Relaxed crystal structures

CsTi2Bi2H (P4/mmm), relaxed in r2SCAN+rVV10:
{"group": "P4/mmm", "cell": {"a": 4.077, "c": 9.247}, "sites": [["Cs", "1a", 0, 0, 0], ["Ti", "2e", 0, 0.5, 0.5], ["Bi", "2h", 0.5, 0.5, 0.2774], ["H", "1b", 0, 0, 0.5]]}

CsTi2Sb2H (P4/mmm), relaxed in r2SCAN+rVV10:
{"group": "P4/mmm", "cell": {"a": 4.098, "c": 8.919}, "sites": [["Cs", "1a", 0, 0, 0], ["Ti", "2e", 0, 0.5, 0.5], ["Sb", "2h", 0.5, 0.5, 0.2823], ["H", "1b", 0, 0, 0.5]]}

CsTi2Bi2O (P4/mmm), relaxed in r2SCAN+rVV10:
{"group": "P4/mmm", "cell": {"a": 4.058, "c": 9.432}, "sites": [["Cs", "1a", 0, 0, 0], ["Ti", "2e", 0, 0.5, 0.5], ["Bi", "2h", 0.5, 0.5, 0.2745], ["O", "1b", 0, 0, 0.5]]}

CsTi2Bi2N (P4/mmm), relaxed in r2SCAN+rVV10:
{"group": "P4/mmm", "cell": {"a": 4.089, "c": 9.249}, "sites": [["Cs", "1a", 0, 0, 0], ["Ti", "2e", 0, 0.5, 0.5], ["Bi", "2h", 0.5, 0.5, 0.2738], ["N", "1b", 0, 0, 0.5]]}

KTi2Bi2H (P4/mmm), relaxed in PBEsol:
{"group": "P4/mmm", "cell": {"a": 3.995, "c": 8.672}, "sites": [["K", "1a", 0, 0, 0], ["Ti", "2e", 0, 0.5, 0.5], ["Bi", "2h", 0.5, 0.5, 0.2592], ["H", "1b", 0, 0, 0.5]]}

KTi2Sb2H (P4/mmm), relaxed in r2SCAN+rVV10:
{"group": "P4/mmm", "cell": {"a": 4.069, "c": 8.254}, "sites": [["K", "1a", 0, 0, 0], ["Ti", "2e", 0, 0.5, 0.5], ["Sb", "2h", 0.5, 0.5, 0.2632], ["H", "1b", 0, 0, 0.5]]}

CsTi2Sb2H (P4/mmm), relaxed in PBEsol:
{"group": "P4/mmm", "cell": {"a": 4.016, "c": 8.918}, "sites": [["Cs", "1a", 0, 0, 0], ["Ti", "2e", 0, 0.5, 0.5], ["Sb", "2h", 0.5, 0.5, 0.28], ["H", "1b", 0, 0, 0.5]]}

CsTi2As2H (P4/mmm), relaxed in r2SCAN+rVV10:
{"group": "P4/mmm", "cell": {"a": 4.01, "c": 8.138}, "sites": [["Cs", "1a", 0, 0, 0], ["Ti", "2e", 0, 0.5, 0.5], ["As", "2h", 0.5, 0.5, 0.2904], ["H", "1b", 0, 0, 0.5]]}

KTi2As2H (P4/mmm), relaxed in r2SCAN+rVV10:
{"group": "P4/mmm", "cell": {"a": 3.988, "c": 7.381}, "sites": [["K", "1a", 0, 0, 0], ["Ti", "2e", 0, 0.5, 0.5], ["As", "2h", 0.5, 0.5, 0.2683], ["H", "1b", 0, 0, 0.5]]}

CsTi2NTe2 (P4/mmm), relaxed in r2SCAN+rVV10:
{"group": "P4/mmm", "cell": {"a": 4.127, "c": 8.767}, "sites": [["Cs", "1a", 0, 0, 0], ["Ti", "2e", 0, 0.5, 0.5], ["Te", "2h", 0.5, 0.5, 0.2737], ["N", "1b", 0, 0, 0.5]]}

CsTi2As2H (P4/mmm), relaxed in PBEsol:
{"group": "P4/mmm", "cell": {"a": 3.963, "c": 8.062}, "sites": [["Cs", "1a", 0, 0, 0], ["Ti", "2e", 0, 0.5, 0.5], ["As", "2h", 0.5, 0.5, 0.288], ["H", "1b", 0, 0, 0.5]]}
